Relaxed crystal structures

LuMn3B2 (P6/mmm), relaxed in r2SCAN:
{"group": "P6/mmm", "cell": {"a": 5.17, "c": 3.079}, "sites": [["Lu", "1a", 0, 0, 0], ["Mn", "3g", 0.5, 0, 0.5], ["B", "2c", "1/3", "2/3", 0]]}

LuMn2Al (I4/mmm), relaxed in r2SCAN:
{"group": "I4/mmm", "cell": {"a": 4.429, "c": 7.089}, "sites": [["Lu", "2a", 0, 0, 0], ["Mn", "4d", 0, 0.5, 0.25], ["Al", "2b", 0, 0, 0.5]]}

Lu2Mn3Al (R-3m), relaxed in r2SCAN:
{"group": "R-3m", "cell": {"a": 5.431, "c": 13.357}, "sites": [["Lu", "6c", 0, 0, 0.3756], ["Mn", "9d", 0.5, 0, 0.5], ["Al", "3a", 0, 0, 0]]}

LuMnFe2Be2 (Cmmm), relaxed in r2SCAN:
{"group": "Cmmm", "cell": {"a": 5.027, "b": 9.061, "c": 3.49}, "sites": [["Lu", "2a", 0, 0, 0], ["Mn", "2c", 0.5, 0, 0.5], ["Fe", "4f", 0.25, 0.25, 0.5], ["Be", "4i", 0, 0.3267, 0]]}

LuMnFe2Be2 (Cmmm), relaxed in PBE:
{"group": "Cmmm", "cell": {"a": 4.795, "b": 8.641, "c": 3.654}, "sites": [["Lu", "2a", 0, 0, 0], ["Mn", "2c", 0.5, 0, 0.5], ["Fe", "4f", 0.25, 0.25, 0.5], ["Be", "4i", 0, 0.324, 0]]}

LuTcMnAl (F-43m), relaxed in PBE:
{"group": "F-43m", "cell": {"a": 6.425}, "sites": [["Lu", "4a", 0, 0, 0], ["Al", "4b", 0.5, 0.5, 0.5], ["Mn", "4c", 0.25, 0.25, 0.25], ["Tc", "4d", 0.75, 0.75, 0.75]]}

LuMnCoB2 (I-4m2), relaxed in PBE:
{"group": "I-4m2", "cell": {"a": 3.496, "c": 9.167}, "sites": [["Lu", "2a", 0, 0, 0], ["Mn", "2c", 0, 0.5, 0.25], ["Co", "2d", 0, 0.5, 0.75], ["B", "4e", 0, 0, 0.3814]]}

LuMnCoB2 (I-4m2), relaxed in r2SCAN:
{"group": "I-4m2", "cell": {"a": 3.476, "c": 9.222}, "sites": [["Lu", "2a", 0, 0, 0], ["Mn", "2c", 0, 0.5, 0.25], ["Co", "2d", 0, 0.5, 0.75], ["B", "4e", 0, 0, 0.3936]]}

LuFeSn (F-43m), relaxed in r2SCAN:
{"group": "F-43m", "cell": {"a": 6.457}, "sites": [["Lu", "4a", 0, 0, 0], ["Sn", "4b", 0.5, 0.5, 0.5], ["Fe", "4c", 0.25, 0.25, 0.25]]}

Lu2Fe2Ga (Immm), relaxed in r2SCAN:
{"group": "Immm", "cell": {"a": 4.189, "b": 5.215, "c": 8.375}, "sites": [["Ga", "2a", 0, 0, 0], ["Fe", "4h", 0, 0.2337, 0.5], ["Lu", "4j", 0.5, 0, 0.3046]]}

LuMn3BeSi (P-6m2), relaxed in r2SCAN:
{"group": "P-6m2", "cell": {"a": 5.248, "c": 3.757}, "sites": [["Lu", "1a", 0, 0, 0], ["Be", "1c", "1/3", "2/3", 0], ["Si", "1e", "2/3", "1/3", 0], ["Mn", "3k", 0.4955, 0.5045, 0.5]]}

LuTcMn2B2 (Cmmm), relaxed in r2SCAN:
{"group": "Cmmm", "cell": {"a": 5.249, "b": 9.304, "c": 3.132}, "sites": [["Lu", "2a", 0, 0, 0], ["Tc", "2c", 0.5, 0, 0.5], ["Mn", "4f", 0.25, 0.25, 0.5], ["B", "4i", 0, 0.3324, 0]]}
